Relaxed point defects in LaAsBa4Sr12S16 (P-1)

Each is one defect in a periodic cell, named by the atoms that it adds and removes. Nearby atoms may have rearranged, and its site needn't be the most stable one. Unless it was free, the lattice is the bulk crystal's, which may come from another functional.

One S vacancy (As2Ba8La2S31Sr24), relaxed in r2SCAN+rVV10:
67
Lattice="-2.8782 2.7321 11.5633 15.8663 -2.7424 -11.552 -6.4873 18.4355 23.1249" pbc="T T T"
As 15.112 -2.047 -8.656
S 11.572 -0.916 -6.658
Ba 10.725 -0.13 -3.755
As 13.705 -0.695 -2.898
Ba 7.204 1.129 -1.722
Sr 10.805 3.498 -1.359
S 10.163 0.532 -0.752
La 12.982 -0.008 0.011
S 6.463 1.888 1.246
S 10.082 4.119 1.467
Sr 9.35 1.219 2.05
S 2.933 3.138 3.208
S 6.448 5.445 3.563
S 10.105 7.856 3.981
Sr 5.758 2.514 4.087
Ba 9.376 4.852 4.436
S -0.655 4.227 5.294
S 2.901 6.67 5.633
La -1.44 1.369 5.782
Sr 2.19 3.77 6.118
Sr 5.777 6.192 6.445
Sr 9.365 8.491 6.8
S 8.627 5.654 7.369
Sr -1.446 4.986 8.157
Sr 2.182 7.338 8.498
Sr 5.764 9.707 8.841
S 1.411 4.473 9.008
Sr 9.363 12.076 9.189
S 5.071 6.842 9.342
S 8.619 9.151 9.618
Ba -1.434 8.575 10.547
Sr 2.162 10.932 10.898
S -2.191 5.565 11.076
Sr 5.771 13.292 11.238
S 1.514 8.01 11.397
S 4.987 10.413 11.736
Sr 0.727 5.132 11.899
S 8.691 12.86 12.061
Sr 4.335 7.488 12.243
Ba 7.936 9.849 12.591
S -2.116 9.276 13.519
S 1.431 11.582 13.794
Sr -2.865 6.352 13.948
S 5.094 13.949 14.125
Sr 0.744 8.717 14.301
Sr 4.324 11.084 14.633
Sr 7.946 13.44 14.978
S -2.117 12.778 15.771
Sr -2.851 9.936 16.338
S 1.538 15.24 16.265
Sr 0.745 12.29 16.673
Sr 4.344 14.652 17.024
S 3.615 11.767 17.501
S 7.179 14.192 17.849
Ba -2.879 13.565 18.706
Sr 0.726 15.85 19.069
S -3.598 10.565 19.157
S 0.054 12.97 19.57
S 3.571 15.288 19.933
Sr -2.866 17.207 21.081
S -3.584 14.308 21.671
S 0.033 16.532 21.887
S -3.677 17.895 23.882
Sr -4.305 14.929 24.496
Ba -0.703 17.292 24.837
Ba -4.264 18.565 26.887
S -5.088 19.333 29.799
